Relaxed structures: RaSnCl6

In RaSnCl6, every Sn atom was replaced by Si or Pb. Each began in the structure of RaSnCl6, and the atoms and the lattice relaxed within its symmetry.

RaSnCl6 (R-3), relaxed in r2SCAN (VASP):
{"group": "R-3", "cell": {"a": 9.397, "c": 8.537}, "sites": [["Cl", "18f", 0.0592, 0.231, 0.673], ["Ra", "3a", 0, 0, 0], ["Sn", "3b", 0, 0, 0.5]]}

RaSnCl6 (R-3), relaxed in MS1 (VASP):
{"group": "R-3", "cell": {"a": 9.657, "c": 8.482}, "sites": [["Cl", "18f", 0.0637, 0.2269, 0.6742], ["Ra", "3a", 0, 0, 0], ["Sn", "3b", 0, 0, 0.5]]}

RaSiCl6 (R-3), relaxed in PBEsol (VASP):
{"group": "R-3", "cell": {"a": 9.071, "c": 8.085}, "sites": [["Cl", "18f", 0.063, 0.2217, 0.6611], ["Ra", "3a", 0, 0, 0], ["Si", "3b", 0, 0, 0.5]]}

RaSiCl6 (R-3), relaxed in r2SCAN (VASP):
{"group": "R-3", "cell": {"a": 9.158, "c": 8.21}, "sites": [["Cl", "18f", 0.0623, 0.2202, 0.6586], ["Ra", "3a", 0, 0, 0], ["Si", "3b", 0, 0, 0.5]]}

RaSiCl6 (R-3), relaxed in MS1 (VASP):
{"group": "R-3", "cell": {"a": 9.409, "c": 8.172}, "sites": [["Cl", "18f", 0.0682, 0.2162, 0.6595], ["Ra", "3a", 0, 0, 0], ["Si", "3b", 0, 0, 0.5]]}

RaPbCl6 (R-3), relaxed in PBEsol (VASP):
{"group": "R-3", "cell": {"a": 9.355, "c": 8.564}, "sites": [["Cl", "18f", 0.0601, 0.2371, 0.6848], ["Pb", "3b", 0, 0, 0.5], ["Ra", "3a", 0, 0, 0]]}

RaPbCl6 (R-3), relaxed in r2SCAN (VASP):
{"group": "R-3", "cell": {"a": 9.461, "c": 8.685}, "sites": [["Cl", "18f", 0.0578, 0.2353, 0.6807], ["Pb", "3b", 0, 0, 0.5], ["Ra", "3a", 0, 0, 0]]}

RaPbCl6 (R-3), relaxed in MS1 (VASP):
{"group": "R-3", "cell": {"a": 9.708, "c": 8.662}, "sites": [["Cl", "18f", 0.0623, 0.2315, 0.6819], ["Pb", "3b", 0, 0, 0.5], ["Ra", "3a", 0, 0, 0]]}

RaPbCl6 (R-3), held on the lattice of RaSnCl6, relaxed in HSE06 (VASP):
{"group": "R-3", "cell": {"a": 9.621, "c": 8.466}, "sites": [["Cl", "18f", 0.0584, 0.2308, 0.6816], ["Pb", "3b", 0, 0, 0.5], ["Ra", "3a", 0, 0, 0]]}

RaPbCl6 (R-3), held on the lattice of RaSnCl6, relaxed in PBEsol (VASP):
{"group": "R-3", "cell": {"a": 9.306, "c": 8.415}, "sites": [["Cl", "18f", 0.0559, 0.2375, 0.6859], ["Pb", "3b", 0, 0, 0.5], ["Ra", "3a", 0, 0, 0]]}

RaPbCl6 (R-3), held on the lattice of RaSnCl6, relaxed in r2SCAN (VASP):
{"group": "R-3", "cell": {"a": 9.398, "c": 8.537}, "sites": [["Cl", "18f", 0.0543, 0.2359, 0.682], ["Pb", "3b", 0, 0, 0.5], ["Ra", "3a", 0, 0, 0]]}

RaPbCl6 (R-3), held on the lattice of RaSnCl6, relaxed in MS1 (VASP):
{"group": "R-3", "cell": {"a": 9.656, "c": 8.482}, "sites": [["Cl", "18f", 0.0575, 0.2318, 0.6834], ["Pb", "3b", 0, 0, 0.5], ["Ra", "3a", 0, 0, 0]]}
